Relaxed structures from a DFT study of gaseous InHBr2; name: dibromohydridoindium

They can include metastable forms and fragments. An ion may have rearranged or come apart. Learned potentials proposed many of the starting structures.

The neutral form of InHBr2 (2 Br, 1 H and 1 In atoms, singlet), relaxed in ωB97X-D3(BJ):
4
pbc="F F F"
In 0.066 -0.153 -0.186
H 0.521 -1.186 -1.448
Br -0.012 2.271 -0.396
Br -0.575 -0.932 2.03

The cation of InHBr2 (2 Br, 1 H and 1 In atoms, charge +1, doublet), relaxed in ωB97X-D3(BJ):
4
pbc="F F F"
In 0.153 -0.333 -0.464
H 0.563 -1.262 -1.777
Br 0.069 1.998 0.401
Br -0.785 -0.404 1.84

The anion of InHBr2 (2 Br, 1 H and 1 In atoms, charge -1, doublet), relaxed in ωB97X-D3(BJ):
4
pbc="F F F"
In -0.531 -0.204 -0.398
H 0.704 -1.103 -1.3
Br 0.206 2.289 -0.38
Br -0.38 -0.982 2.078
